Relaxed surfaces of PdAuMo4 (P2/m)

Miller indices refer to the conventional cell with roughly a = 4.4 Å, b = 3.2 Å, c = 13.4 Å, beta = 94.7°. A slab's termination, or an adsorbate's site, needn't be the most stable one. Unless it was free, the lattice is the bulk crystal's, which may come from another functional.

A (001) slab with H added as an adsorbate (Au4HMo16Pd4), relaxed in RPBE with the first 16 atoms held:
25
Lattice="3.1826 4.5287 0 -3.1826 4.5287 0 0 0 25.8197" pbc="T T F"
Au -1.591 4.666 6.024
Au 1.591 4.666 6.024
Pd 0 2.404 6.163
Pd 0 6.933 6.163
Mo 0 4.134 8.345
Mo 0 8.663 8.345
Mo -1.591 6.387 8.381
Mo 1.591 6.387 8.381
Mo 0 1.884 10.545
Mo -1.591 4.144 10.539
Mo 1.591 4.144 10.539
Mo 0 6.413 10.545
Mo 0 4.157 12.775
Mo -1.591 6.426 12.78
Mo 1.591 6.426 12.78
Mo 0 8.686 12.775
Mo -1.591 4.225 14.915
Mo -0.01 1.912 14.98
Mo 1.591 4.114 14.973
Mo 0.01 6.441 14.98
Pd -0.122 3.652 17.217
Pd 0.122 8.181 17.217
Au 1.591 5.812 17.3
Au -1.591 6.006 17.28
H -1.591 2.968 18.165

A (001) slab with H added as an adsorbate (Au4HMo16Pd4), relaxed in RPBE with the first 16 atoms held:
25
Lattice="3.1826 4.5287 0 -3.1826 4.5287 0 0 0 25.8197" pbc="T T F"
Au -1.591 4.666 6.024
Au 1.591 4.666 6.024
Pd 0 2.404 6.163
Pd 0 6.933 6.163
Mo 0 4.134 8.345
Mo 0 8.663 8.345
Mo -1.591 6.387 8.381
Mo 1.591 6.387 8.381
Mo 0 1.884 10.545
Mo -1.591 4.144 10.539
Mo 1.591 4.144 10.539
Mo 0 6.413 10.545
Mo 0 4.157 12.775
Mo -1.591 6.426 12.78
Mo 1.591 6.426 12.78
Mo 0 8.686 12.775
Mo 0 1.944 14.937
Mo -1.607 4.187 14.95
Mo 1.607 4.187 14.95
Mo 0 6.373 15.012
Pd 0 3.728 17.199
Pd 0 8.139 17.154
Au -1.652 5.928 17.324
Au 1.652 5.928 17.324
H 0 2.242 18.213

A (001) slab with H added as an adsorbate (Au4HMo16Pd4), relaxed in RPBE with the first 16 atoms held:
25
Lattice="3.1826 4.5287 0 -3.1826 4.5287 0 0 0 25.8197" pbc="T T F"
Au -1.591 4.666 6.024
Au 1.591 4.666 6.024
Pd 0 2.404 6.163
Pd 0 6.933 6.163
Mo 0 4.134 8.345
Mo 0 8.663 8.345
Mo -1.591 6.387 8.381
Mo 1.591 6.387 8.381
Mo 0 1.884 10.545
Mo -1.591 4.144 10.539
Mo 1.591 4.144 10.539
Mo 0 6.413 10.545
Mo 0 4.157 12.775
Mo -1.591 6.426 12.78
Mo 1.591 6.426 12.78
Mo 0 8.686 12.775
Mo 1.591 4.177 14.937
Mo -0.024 1.911 14.99
Mo -1.591 4.213 14.972
Mo 0.024 6.44 14.99
Pd -0.041 3.636 17.161
Pd 0.041 8.165 17.161
Au -1.591 5.946 17.337
Au 1.591 5.878 17.294
H -1.591 6.322 18.925

A (001) slab with CO added as an adsorbate (Au4CMo16OPd4), relaxed in RPBE with the first 16 atoms held:
26
Lattice="3.1826 4.5287 0 -3.1826 4.5287 0 0 0 25.8197" pbc="T T F"
Au -1.591 4.666 6.024
Au 1.591 4.666 6.024
Pd 0 2.404 6.163
Pd 0 6.933 6.163
Mo 0 4.134 8.345
Mo 0 8.663 8.345
Mo -1.591 6.387 8.381
Mo 1.591 6.387 8.381
Mo 0 1.884 10.545
Mo -1.591 4.144 10.539
Mo 1.591 4.144 10.539
Mo 0 6.413 10.545
Mo 0 4.157 12.775
Mo -1.591 6.426 12.78
Mo 1.591 6.426 12.78
Mo 0 8.686 12.775
Mo 0 1.949 15.001
Mo -1.589 4.177 14.962
Mo 1.591 4.178 14.959
Mo -0.001 6.418 14.958
Pd -0.003 8.146 17.151
Au -1.602 5.886 17.266
Au 1.599 5.888 17.265
Pd -0.001 3.628 17.418
C 0.004 3.733 19.364
O 0.004 3.729 20.517

A (001) slab with CO added as an adsorbate (Au4CMo16OPd4), relaxed in RPBE with the first 16 atoms held:
26
Lattice="3.1826 4.5287 0 -3.1826 4.5287 0 0 0 25.8197" pbc="T T F"
Au -1.591 4.666 6.024
Au 1.591 4.666 6.024
Pd 0 2.404 6.163
Pd 0 6.933 6.163
Mo 0 4.134 8.345
Mo 0 8.663 8.345
Mo -1.591 6.387 8.381
Mo 1.591 6.387 8.381
Mo 0 1.884 10.545
Mo -1.591 4.144 10.539
Mo 1.591 4.144 10.539
Mo 0 6.413 10.545
Mo 0 4.157 12.775
Mo -1.591 6.426 12.78
Mo 1.591 6.426 12.78
Mo 0 8.686 12.775
Mo -0.026 1.918 14.942
Mo -1.59 4.219 14.904
Mo 0.028 6.446 14.942
Mo 1.592 4.082 15.094
Au -1.589 6.234 17.225
Pd -0.227 3.784 17.317
Au 1.592 5.863 17.284
Pd 0.23 8.314 17.316
C -1.592 3.774 18.926
O -1.59 3.796 20.094
